Relaxed surfaces of Ba2NbGaO6 (P-3m1)

Miller indices refer to the conventional cell with roughly a = 5.7 Å, c = 14.1 Å. A slab's termination, or an adsorbate's site, needn't be the most stable one. Unless it was free, the lattice is the bulk crystal's, which may come from another functional.

A (11-20) slab (24 Ba, 12 Ga, 12 Nb and 72 O atoms), relaxed in r2SCAN:
120
Lattice="10.0007 0 0 0 14.0909 0 0 0 27.3599" pbc="T T F"
O 0.934 6 7.951
O 9.067 8.091 7.951
O 5.85 1.276 8.208
O 2.587 3.463 8.165
O 7.413 10.627 8.165
O 4.151 12.815 8.208
Nb 1.814 4.935 9.08
Nb 8.186 9.156 9.08
Nb 5 0 9.233
O 3.576 5.997 9.151
O 6.425 8.094 9.151
Ba 8.577 5.743 9.277
Ba 1.424 8.347 9.277
Ba 8.202 1.378 9.448
Ba 4.94 3.421 9.401
O 0.301 3.541 9.354
O 9.7 10.55 9.354
Ba 5.06 10.67 9.401
Ba 1.799 12.713 9.448
O 3.297 1.066 9.501
O 6.704 13.025 9.501
Ga 1.864 2.301 9.595
Ga 8.137 11.79 9.595
Ga 5 7.045 9.678
O 0.782 1.095 10.64
O 9.218 12.996 10.64
O 7.476 3.633 10.734
O 0.952 5.953 10.724
O 9.049 8.138 10.724
O 2.525 10.458 10.734
O 2.589 3.56 10.819
O 5.911 5.874 10.758
O 4.09 8.217 10.758
O 7.412 10.531 10.819
O 5.828 1.148 10.937
O 4.173 12.943 10.937
Nb 0 0 12.146
O 8.383 1.149 12.17
Ba 0.106 3.588 12.155
Nb 6.762 4.809 12.198
O 8.449 5.856 12.22
Ga 0 7.045 12.188
O 1.552 8.235 12.22
Nb 3.239 9.282 12.198
Ba 9.895 10.502 12.155
O 1.618 12.942 12.17
Ba 3.443 1.366 12.266
Ga 6.663 2.07 12.318
O 5.24 3.539 12.268
Ba 3.328 5.663 12.261
Ba 6.673 8.428 12.261
O 4.76 10.552 12.268
Ga 3.337 12.021 12.318
Ba 6.558 12.725 12.266
O 7.544 3.478 13.447
O 2.457 10.613 13.447
O 0.861 1.144 13.515
O 9.14 12.947 13.515
O 5.93 5.906 13.645
O 4.071 8.185 13.645
O 0.929 5.906 13.715
O 9.071 8.185 13.715
O 5.861 1.144 13.845
O 4.139 12.947 13.845
O 2.544 3.478 13.913
O 7.457 10.613 13.913
Ga 1.663 2.07 15.042
Ga 8.338 12.021 15.042
Ba 8.444 1.366 15.093
O 0.24 3.539 15.092
Ba 8.328 5.663 15.099
O 3.449 5.856 15.14
O 6.552 8.235 15.14
Ba 1.673 8.428 15.099
O 9.761 10.552 15.092
Ba 1.557 12.725 15.093
Nb 5 0 15.214
O 3.382 1.149 15.19
Ba 5.107 3.588 15.205
Nb 1.762 4.809 15.162
Ga 5 7.045 15.172
Nb 8.239 9.282 15.162
Ba 4.894 10.502 15.205
O 6.618 12.942 15.19
O 0.828 1.148 16.423
O 9.173 12.943 16.423
O 7.589 3.56 16.541
O 2.411 10.531 16.541
O 2.475 3.633 16.626
O 0.91 5.874 16.601
O 5.952 5.953 16.636
O 4.048 8.138 16.636
O 9.09 8.217 16.601
O 7.525 10.458 16.626
O 5.783 1.095 16.72
O 4.218 12.996 16.72
Ga 0 7.045 17.682
Ga 6.864 2.301 17.765
Ga 3.137 11.79 17.765
O 8.297 1.066 17.859
Ba 3.201 1.378 17.912
Ba 6.8 12.713 17.912
O 1.703 13.025 17.859
Ba 9.941 3.421 17.958
O 5.301 3.541 18.006
O 4.7 10.55 18.006
Ba 0.06 10.67 17.958
Nb 0 0 18.126
Ba 3.577 5.743 18.083
Ba 6.424 8.347 18.083
O 8.576 5.997 18.209
O 1.424 8.094 18.209
Nb 6.815 4.935 18.279
Nb 3.186 9.156 18.279
O 0.85 1.276 19.152
O 7.588 3.463 19.195
O 2.413 10.627 19.195
O 9.151 12.815 19.152
O 5.934 6 19.409
O 4.067 8.091 19.409

A (11-20) slab (24 Ba, 12 Ga, 12 Nb and 72 O atoms), relaxed in r2SCAN with the first 48 atoms held:
120
Lattice="10.0007 0 0 0 14.0909 0 0 0 27.2394" pbc="T T F"
Nb 5 0 12.251
O 3.357 1.137 12.251
Ba 8.334 1.426 12.251
Ga 1.667 2.118 12.251
O 0.148 3.536 12.251
Ba 5 3.532 12.251
Nb 1.667 4.856 12.251
Ba 8.334 5.698 12.251
O 3.341 5.905 12.251
Ga 5 7.045 12.251
O 6.66 8.186 12.251
Ba 1.667 8.393 12.251
Nb 8.334 9.235 12.251
Ba 5 10.559 12.251
O 9.852 10.555 12.251
Ga 8.334 11.973 12.251
Ba 1.667 12.665 12.251
O 6.644 12.954 12.251
O 2.426 3.536 13.565
O 7.575 10.555 13.565
O 0.822 1.137 13.714
O 5.822 1.137 13.674
O 0.83 5.905 13.7
O 5.83 5.905 13.688
O 4.17 8.186 13.688
O 9.171 8.186 13.7
O 4.179 12.954 13.674
O 9.179 12.954 13.714
O 7.426 3.536 13.823
O 2.574 10.555 13.823
Nb 0 0 15.138
O 8.357 1.137 15.138
Ba 3.334 1.426 15.138
Ga 6.667 2.118 15.138
Ba 0 3.532 15.138
O 5.149 3.536 15.138
Nb 6.667 4.856 15.138
Ba 3.334 5.698 15.138
O 8.341 5.905 15.138
Ga 0 7.045 15.138
O 1.66 8.186 15.138
Ba 6.667 8.393 15.138
Nb 3.334 9.235 15.138
Ba 0 10.559 15.138
O 4.852 10.555 15.138
Ga 3.334 11.973 15.138
Ba 6.667 12.665 15.138
O 1.644 12.954 15.138
O 5.381 0.525 7.822
O 4.62 13.566 7.822
O 5.775 5.935 8.085
O 4.226 8.155 8.085
O 0.808 1.297 8.243
O 9.193 12.793 8.243
O 7.43 3.453 8.259
O 0.878 5.748 8.307
O 9.123 8.343 8.307
O 2.571 10.638 8.259
Ba 3.309 5.788 9.093
Ba 6.692 8.303 9.093
Ba 9.867 3.564 9.239
Ba 0.134 10.527 9.239
Nb 0 0 9.278
Nb 6.649 4.919 9.273
Ga 0 7.045 9.317
Nb 3.352 9.172 9.273
Ba 3.208 1.398 9.362
O 5.163 3.366 9.446
O 4.837 10.725 9.446
Ba 6.793 12.693 9.362
O 8.231 1.017 9.519
O 8.276 5.902 9.539
O 1.725 8.189 9.539
O 1.769 13.074 9.519
Ga 6.776 2.22 9.587
Ga 3.224 11.871 9.587
O 0.781 1.128 10.937
O 5.801 1.096 10.879
O 2.423 3.543 10.925
O 7.429 3.483 10.888
O 5.785 5.814 10.909
O 0.804 5.935 10.945
O 9.197 8.156 10.945
O 4.216 8.276 10.909
O 7.577 10.548 10.925
O 2.571 10.608 10.888
O 4.2 12.995 10.879
O 9.22 12.963 10.937
O 0.811 1.115 16.574
O 7.378 3.501 16.568
O 2.622 10.59 16.568
O 9.189 12.976 16.574
O 0.807 5.845 16.679
O 5.83 5.889 16.711
O 4.17 8.202 16.711
O 9.193 8.246 16.679
O 5.922 1.145 16.796
O 4.078 12.945 16.796
O 2.791 3.914 16.89
O 7.21 10.177 16.89
Nb 5 0 17.939
Ba 8.721 1.493 17.895
Ba 8.432 5.898 17.921
Ba 1.569 8.193 17.921
Ba 1.28 12.598 17.895
Ba 4.932 3.564 18.025
Ga 5 7.045 18.044
Ba 5.069 10.527 18.025
Nb 1.576 4.556 18.24
Nb 8.424 9.535 18.24
O 9.894 3.754 18.416
O 0.107 10.337 18.416
O 3.872 1.031 18.921
O 6.128 13.059 18.921
O 1.877 6.072 19.191
O 8.124 8.019 19.191
O 2.584 3.394 19.486
O 7.417 10.697 19.486
Ga 2.003 1.667 19.704
Ga 7.997 12.424 19.704

A (10-12) slab (18 Ba, 9 Ga, 9 Nb and 54 O atoms), relaxed in r2SCAN with the first 40 atoms held:
90
Lattice="5.7739 0 0 0 17.2791 0 0 0 29.4376" pbc="T T F"
Nb 2.887 16.416 12.092
Ba 0 8.399 12.534
O 0 11.466 12.639
O 2.887 14.46 12.566
Ba 2.887 5.716 12.674
O 2.887 8.621 12.721
Ba 0 14.371 12.685
O 0 5.628 12.794
Ba 2.887 11.689 12.826
Nb 0 3.672 13.268
O 1.437 16.787 13.382
O 4.336 16.787 13.382
O 0 1.848 14.025
Ba 2.887 2.021 14.14
Ga 0 11.289 14.586
O 1.315 4.31 14.651
O 4.459 4.31 14.651
O 1.464 7.194 14.731
O 4.31 7.194 14.731
Nb 2.887 8.597 14.719
O 1.464 9.999 14.706
O 4.31 9.999 14.706
Ga 0 17.236 14.719
O 1.315 12.884 14.787
O 4.459 12.884 14.787
Ga 0 5.905 14.852
Ba 2.887 15.172 15.298
O 0 15.346 15.412
O 1.437 0.407 16.055
O 4.336 0.407 16.055
Nb 0 13.521 16.17
Ba 2.887 5.504 16.612
O 0 11.566 16.644
O 2.887 8.572 16.717
Ba 0 2.822 16.752
O 0 5.727 16.798
Ba 2.887 11.477 16.763
O 2.887 2.734 16.871
Ba 0 8.795 16.903
Nb 2.887 0.778 17.345
O 1.397 6.149 7.995
O 4.377 6.149 7.995
Ba 0 8.394 8.604
O 2.887 8.539 8.666
O 0 11.198 8.685
Ba 2.887 11.214 8.724
Nb 2.887 6.55 8.935
O 2.887 4.426 9.894
Ba 0 5.069 9.957
Nb 0 11.436 10.544
O 1.501 12.859 10.516
O 4.273 12.859 10.516
O 1.573 7.166 10.594
O 4.201 7.166 10.594
O 1.452 10.065 10.685
O 4.322 10.065 10.685
Ga 2.887 14.146 10.675
Ga 2.887 8.644 10.791
O 1.587 15.76 10.779
O 4.187 15.76 10.779
Ga 2.887 2.92 10.908
Ba 0 0.574 11.115
O 2.887 1.042 11.218
O 1.389 3.219 11.961
O 4.385 3.219 11.961
O 1.389 13.975 17.477
O 4.385 13.975 17.477
O 2.887 16.151 18.219
Ba 0 16.62 18.322
Ga 2.887 14.273 18.53
Ga 2.887 8.55 18.647
O 1.587 1.433 18.658
O 4.187 1.433 18.658
Ga 2.887 3.048 18.763
O 1.452 7.129 18.753
O 4.322 7.129 18.753
O 1.573 10.028 18.843
O 4.201 10.028 18.843
O 1.501 4.334 18.922
O 4.273 4.334 18.922
Nb 0 5.758 18.893
Ba 0 12.125 19.481
O 2.887 12.768 19.544
Nb 2.887 10.643 20.503
Ba 2.887 5.98 20.713
O 0 5.996 20.752
O 2.887 8.655 20.772
Ba 0 8.8 20.833
O 1.397 11.044 21.443
O 4.377 11.044 21.443

A (10-11) slab (18 Ba, 9 Ga, 9 Nb and 54 O atoms), relaxed in r2SCAN with the first 33 atoms held:
90
Lattice="5.7739 0 0 2.887 14.9518 0 0 0 29.6289" pbc="T T F"
O 5.774 13.801 12.185
Ba 2.887 14.066 12.304
Ga 2.887 4.967 12.612
Ba 5.774 10.821 12.921
O 2.887 11.086 13.04
Ba 5.774 3.14 13.732
O 2.887 3.338 13.795
O 1.449 5.764 13.776
O 4.324 5.764 13.776
Ba 2.887 8.278 13.787
O 1.572 0.799 13.865
O 4.202 0.799 13.865
O 5.774 8.226 13.926
Ga 5.774 14.161 14.106
O 4.31 12.953 14.574
O 7.238 12.953 14.574
Nb 5.774 6.473 14.916
Nb 2.887 1.789 15.022
Nb 2.887 11.607 14.969
O 4.31 10.261 15.363
O 7.238 10.261 15.363
Ga 5.774 9.054 15.831
O 2.887 0.037 16.011
O 5.774 4.925 16.142
O 4.459 7.464 16.073
O 7.089 7.464 16.073
Ba 2.887 14.936 16.15
O 1.437 2.498 16.161
O 4.336 2.498 16.161
Ba 2.887 5.123 16.205
O 2.887 12.129 16.898
Ba 5.774 12.394 17.016
Ga 5.774 3.295 17.325
Ga 5.774 6.633 8.135
O 5.774 12.54 8.459
Ba 2.887 12.595 8.466
O 4.347 7.481 8.944
O 7.201 7.481 8.944
Ba 2.887 4.613 9.014
O 5.774 5.024 9.054
O 2.887 10 9.124
O 1.293 2.443 9.23
O 4.481 2.443 9.23
Ba 5.774 9.992 9.177
Ga 5.774 0.951 9.625
O 4.27 14.584 9.786
O 7.278 14.584 9.786
Nb 2.887 8.204 10.068
Nb 5.774 13.311 10.198
Nb 5.774 3.484 10.295
O 4.33 11.946 10.669
O 7.218 11.946 10.669
O 4.207 9.148 11.248
O 7.341 9.148 11.248
Ga 2.887 10.749 11.162
O 2.887 6.646 11.276
O 5.774 1.735 11.393
O 1.471 4.22 11.39
O 4.303 4.22 11.39
Ba 2.887 1.632 11.474
Ba 5.774 6.82 11.577
Ba 2.887 9.239 17.634
O 5.774 9.392 17.735
Ba 2.887 1.465 18.548
O 5.774 1.665 18.511
O 1.417 4.115 18.474
O 4.357 4.115 18.474
O 2.887 6.664 18.484
Ba 5.774 6.65 18.581
O 4.208 14.028 18.552
O 7.34 14.028 18.552
Ga 2.887 12.541 18.801
O 4.327 11.277 19.214
O 7.221 11.277 19.214
Nb 2.887 4.725 19.665
Nb 5.774 9.984 19.764
Nb 5.774 0.155 19.885
O 4.275 8.7 20.165
O 7.273 8.7 20.165
Ga 2.887 7.364 20.255
O 1.61 5.895 20.669
O 4.164 5.895 20.669
O 2.887 13.226 20.742
O 1.427 0.814 20.822
O 4.347 0.814 20.822
O 2.887 3.315 20.798
Ba 5.774 13.442 20.783
Ba 5.774 3.366 20.94
Ba 2.887 10.676 21.465
O 5.774 10.78 21.47

A (11-21) slab (24 Ba, 12 Ga, 12 Nb and 72 O atoms), relaxed in r2SCAN with the first 51 atoms held:
120
Lattice="10.0007 0 0 5.0004 14.3836 0 0 0 28.8577" pbc="T T F"
O 4.17 6.569 12.129
O 9.171 6.572 12.117
O 8.357 13.759 12.123
Ba 13.334 14.042 12.181
Ga 1.667 0.337 12.32
O 12.575 8.918 12.473
Ba 5 1.722 12.603
O 10.149 1.725 12.604
O 7.575 8.866 12.725
Nb 1.667 3.019 12.869
Ba 8.334 3.843 13.038
O 3.341 4.047 13.08
O 4.179 11.238 13.1
O 9.179 11.246 13.061
Ga 5 5.164 13.309
O 6.66 6.281 13.537
O 10.823 13.473 13.517
Ba 11.668 6.484 13.579
O 5.822 13.465 13.556
Nb 8.334 7.309 13.748
O 2.426 1.461 13.892
Ba 5 8.605 14.014
O 9.852 8.602 14.013
O 7.426 1.41 14.144
Ga 8.334 9.991 14.298
Ba 11.668 10.669 14.436
O 5.83 3.758 14.488
O 10.831 3.756 14.5
O 6.644 10.952 14.495
Nb 5 12.066 14.723
O 4.17 5.992 14.946
O 9.171 5.99 14.957
O 13.358 13.179 14.951
Ba 8.334 13.463 15.009
Ga 11.668 14.141 15.148
O 7.575 8.338 15.301
O 5.149 1.146 15.432
Ba 10.001 1.143 15.432
O 12.575 8.287 15.553
Nb 6.667 2.439 15.697
Ba 3.334 3.264 15.866
O 8.341 3.467 15.908
O 4.179 10.667 15.889
O 9.179 10.659 15.928
Ga 10.001 4.584 16.137
O 5.822 12.893 16.345
O 11.661 5.701 16.366
Ba 6.667 5.905 16.407
O 10.823 12.885 16.385
Nb 3.334 6.729 16.576
O 7.426 0.882 16.721
O 8.095 2.997 8.118
O 0.949 0.218 8.265
O 5.972 4.931 8.936
O 6.427 12.051 8.927
O 5.603 2.122 9.242
Nb 5.059 13.237 9.223
Ba 8.326 13.967 9.15
O 13.303 14.296 9.185
Nb 7.061 3.57 9.439
O 4.112 6.923 9.413
Ba 10.094 2.199 9.615
Ga 6.82 0.812 9.712
O 12.512 9.47 9.946
O 8.59 4.826 10.138
Ba 3.734 4.485 10.176
O 9.169 11.736 10.378
O 14.14 11.932 10.443
Ba 6.524 6.805 10.646
O 11.479 6.822 10.579
Ga 10.073 5.694 10.743
Nb 3.401 7.962 10.711
O 5.776 14.032 10.825
O 10.764 14.092 10.771
O 7.68 2.093 10.881
O 4.925 9.072 11.142
Ba 10.208 9.255 11.111
O 2.443 2.011 11.307
Ga 13.237 10.605 11.368
Ba 6.597 11.165 11.448
O 10.868 4.303 11.677
O 5.842 4.3 11.772
O 11.614 11.515 11.811
Nb 9.987 12.578 11.826
Ba 9.978 8.001 16.728
O 4.83 8.033 16.877
Ga 3.337 9.424 17.1
Ba 6.675 10.121 17.095
O 2.654 0.921 17.206
O 11.545 10.274 17.303
O 10.765 3.302 17.377
O 5.949 3.109 17.479
Nb 10.001 11.543 17.559
Ga 6.804 13.704 17.719
O 4.203 5.493 17.833
O 8.291 12.597 17.802
Ba 13.373 12.68 17.764
O 8.873 5.4 18.002
O 12.563 7.668 18.236
Ba 5.065 0.469 18.286
O 7.38 7.855 18.252
O 0.513 0.285 18.622
Ba 8.704 2.67 18.708
Ga 5.033 4.111 18.714
O 4.005 10.13 18.732
O 9.18 10.108 18.867
O 3.534 3.107 19.011
O 10.986 12.296 18.997
Nb 2.035 1.73 19.11
Ba 11.442 5.183 19.197
O 6.343 5.131 19.539
Ba 5.078 7.715 19.482
Ga 8.448 8.605 19.576
Nb 8.155 5.983 19.72
O 9.843 7.369 19.658
Ba 11.652 9.629 19.821
O 3.017 0.569 20.032
O 10.898 2.687 20.145
O 8.981 4.765 20.691
O 7.474 7.569 20.808

A (10-11) slab (36 Ba, 18 Ga, 18 Nb and 108 O atoms), relaxed in r2SCAN:
180
Lattice="11.5479 0 0 2.887 14.9518 0 0 0 29.9373" pbc="T T F"
Ga 11.561 6.63 8.539
O 5.761 12.463 8.474
O 11.563 12.528 8.473
Ba 2.897 12.583 8.487
Ba 8.654 12.584 8.481
O 11.608 4.899 8.777
O 10.062 7.491 8.775
O 1.475 7.557 8.752
Ba 3.042 4.718 9.007
Ba 8.476 4.769 8.993
O 4.279 7.496 9.025
O 7.268 7.481 9.024
Ba 5.766 9.837 9.108
O 1.287 2.381 9.239
O 10.238 2.447 9.244
O 5.757 4.941 9.184
O 2.883 10.041 9.167
O 8.674 10.026 9.152
Ba 11.551 10.005 9.237
O 4.46 2.386 9.286
O 7.063 2.403 9.276
Ga 5.749 0.916 9.694
Ga 11.574 0.919 9.652
O 4.272 14.533 9.809
O 7.271 14.517 9.777
O 10.047 14.566 9.765
O 13.054 14.597 9.777
Nb 8.583 8.195 10.047
Nb 2.958 8.186 10.052
Nb 11.536 3.471 10.242
Nb 5.779 13.241 10.2
Nb 11.547 13.328 10.189
Nb 5.772 3.48 10.292
O 4.331 11.925 10.738
O 7.225 11.92 10.724
O 10.114 11.987 10.72
O 12.995 12 10.729
Ga 2.847 10.713 11.148
Ga 8.706 10.714 11.153
O 10.113 4.264 11.346
O 2.802 6.63 11.277
O 8.729 6.635 11.285
O 4.201 9.127 11.279
O 7.341 9.133 11.27
O 10.016 9.2 11.295
O 13.076 9.203 11.298
Ba 2.891 1.626 11.41
Ba 8.65 1.658 11.362
O 11.539 1.746 11.407
O 1.45 4.224 11.358
O 7.268 4.173 11.444
Ba 5.767 6.757 11.377
O 5.765 1.611 11.466
O 4.276 4.161 11.461
Ba 11.546 6.935 11.709
O 5.779 13.841 12.181
O 11.549 13.892 12.178
Ba 2.891 14.023 12.36
Ba 8.658 14.022 12.369
Ga 2.862 4.967 12.587
Ga 8.68 5.008 12.561
Ba 5.774 10.843 12.918
Ba 11.55 10.869 12.947
O 2.895 11.035 13.065
O 8.652 11.034 13.066
Ba 5.745 3.129 13.725
Ba 11.578 3.153 13.727
O 4.309 5.789 13.714
O 7.239 5.797 13.705
O 10.104 5.789 13.742
Ba 2.899 8.271 13.744
Ba 8.646 8.278 13.747
O 2.859 3.33 13.836
O 8.696 3.359 13.779
O 1.432 5.771 13.751
O 1.567 0.793 13.921
O 4.199 0.79 13.937
O 7.343 0.82 13.9
O 9.995 0.82 13.886
O 5.784 8.239 13.872
O 11.539 8.258 13.945
Ga 5.773 14.169 14.091
Ga 11.549 14.154 14.102
O 10.08 12.944 14.548
O 13.018 12.943 14.541
O 4.315 12.947 14.558
O 7.231 12.946 14.567
Nb 5.779 6.491 14.858
Nb 8.672 1.806 14.951
Nb 11.537 6.457 14.987
Nb 2.899 11.606 14.966
Nb 8.649 11.608 14.971
Nb 2.882 1.772 15.079
O 4.317 10.269 15.371
O 7.233 10.268 15.379
O 10.078 10.271 15.396
O 13.015 10.271 15.39
Ga 5.775 9.046 15.846
Ga 11.546 9.06 15.835
O 8.67 0.005 15.993
O 12.866 7.443 16.037
O 4.462 7.472 16
O 7.094 7.47 16.016
O 2.877 0.023 16.066
O 5.802 4.932 16.101
O 10.214 7.443 16.051
O 1.422 2.466 16.232
O 4.351 2.473 16.223
O 7.229 2.491 16.187
O 10.105 2.474 16.195
O 11.513 4.904 16.159
Ba 2.916 5.134 16.213
Ba 8.63 5.11 16.21
Ba 2.902 14.937 16.19
Ba 8.649 14.943 16.193
O 2.896 12.181 16.871
O 8.652 12.18 16.872
Ba 11.546 12.345 16.99
Ba 5.774 12.372 17.019
Ga 5.799 3.295 17.351
Ga 11.529 3.255 17.376
Ba 2.89 9.193 17.569
Ba 8.657 9.192 17.577
O 11.547 9.323 17.759
O 5.768 9.373 17.756
Ba 8.663 1.327 18.228
O 1.393 4.09 18.494
O 4.385 4.101 18.476
O 8.67 6.517 18.53
Ba 5.769 6.637 18.528
O 2.896 6.651 18.471
Ba 2.894 1.505 18.56
O 7.21 4.039 18.58
O 10.095 3.999 18.591
Ba 11.558 6.605 18.575
O 10.02 14.012 18.639
O 13.08 14.015 18.642
O 5.859 1.633 18.66
O 11.48 1.628 18.652
O 4.207 14.082 18.667
O 7.346 14.087 18.658
Ga 2.842 12.501 18.785
Ga 8.701 12.501 18.789
O 10.1 11.215 19.209
O 12.982 11.228 19.217
O 4.323 11.294 19.213
O 7.217 11.289 19.199
Nb 2.889 4.783 19.646
Nb 8.673 4.792 19.696
Nb 11.549 9.887 19.748
Nb 5.769 9.973 19.737
Nb 0.078 0.068 19.89
Nb 5.703 0.077 19.885
O 7.276 8.681 20.128
Ga 2.912 7.347 20.244
O 10.041 8.618 20.161
O 13.048 8.649 20.172
O 4.277 8.698 20.16
Ga 8.634 7.343 20.285
O 9.971 5.816 20.694
O 1.598 5.86 20.661
O 4.201 5.877 20.652
O 7.374 5.882 20.699
Ba 11.544 13.21 20.7
O 2.904 3.322 20.754
O 2.874 13.188 20.785
O 8.665 13.173 20.77
Ba 5.782 13.377 20.829
O 1.393 0.781 20.914
O 4.382 0.767 20.913
Ba 5.618 3.544 20.931
Ba 11.733 3.494 20.944
O 7.186 0.706 21.185
O 10.147 0.772 21.163
O 8.6 3.364 21.16
Ga 8.648 1.633 21.398
Ba 2.894 10.63 21.456
Ba 8.651 10.632 21.45
O 11.532 10.686 21.464
O 5.786 10.751 21.464

A (10-10) slab (18 Ba, 9 Ga, 9 Nb and 54 O atoms), relaxed in r2SCAN with the first 44 atoms held:
90
Lattice="5.7739 0 0 0 14.0909 0 0 0 31.5835" pbc="T T F"
O 1.315 10.555 12.752
O 4.459 10.555 12.752
O 1.572 3.536 12.9
O 4.202 3.536 12.9
Ga 2.887 2.118 13.66
Nb 2.887 4.856 13.66
O 0 8.186 13.666
Ba 2.887 8.393 13.66
Ba 2.887 12.665 13.66
O 0 12.954 13.683
O 1.423 1.137 14.505
O 4.351 1.137 14.505
O 1.437 5.905 14.496
O 4.336 5.905 14.496
O 2.887 3.536 15.178
Nb 0 0 15.326
Ba 0 3.532 15.326
Ga 0 7.045 15.326
Ba 0 10.559 15.326
O 2.887 10.555 15.475
O 1.423 12.954 16.148
O 4.351 12.954 16.148
O 1.437 8.186 16.156
O 4.336 8.186 16.156
O 0 1.137 16.97
Ba 2.887 1.426 16.993
Ba 2.887 5.698 16.993
O 0 5.905 16.986
Nb 2.887 9.235 16.993
Ga 2.887 11.973 16.993
O 1.572 10.555 17.752
O 4.202 10.555 17.752
O 1.315 3.536 17.901
O 4.459 3.536 17.901
Ga 0 2.118 18.66
Nb 0 4.856 18.66
O 2.887 8.186 18.667
Ba 0 8.393 18.66
Ba 0 12.665 18.66
O 2.887 12.954 18.683
O 1.464 1.137 19.505
O 4.31 1.137 19.505
O 1.449 5.905 19.497
O 4.324 5.905 19.497
O 1.234 3.52 8.079
O 4.54 3.52 8.079
Ga 0 2.175 8.795
Nb 0 4.825 8.83
O 1.467 5.959 9.503
O 4.307 5.959 9.503
O 1.446 1.141 9.563
O 4.328 1.141 9.563
Ba 2.887 3.592 10.112
O 0 3.677 10.369
Ga 2.887 6.917 10.433
Nb 2.887 0.152 10.464
O 0 10.573 10.5
Ba 2.887 10.553 10.479
O 1.517 8.204 11.139
O 4.257 8.204 11.139
O 1.544 12.952 11.111
O 4.23 12.952 11.111
Nb 0 9.216 11.89
Ga 0 11.979 11.906
O 2.887 1.167 12.005
Ba 0 5.775 12.045
O 2.887 5.891 12.014
Ba 0 1.472 12.051
Nb 2.887 0.028 20.339
O 0 3.56 20.269
Ba 2.887 3.583 20.316
Ba 2.887 10.526 20.302
Ga 2.887 7.044 20.39
O 0 10.654 20.598
O 1.43 8.217 21.143
O 4.344 8.217 21.143
O 1.499 12.949 21.14
O 4.275 12.949 21.14
Ba 0 1.11 21.947
O 2.887 1.176 21.908
Ba 0 5.927 21.879
O 2.887 5.92 21.972
Ga 0 12.003 22.018
Nb 0 9.288 22.18
O 1.401 10.457 22.869
O 4.373 10.457 22.869
O 0 7.955 23.547
Ba 2.887 8.162 23.455
Ba 2.887 12.595 23.501
O 0 13.138 23.472
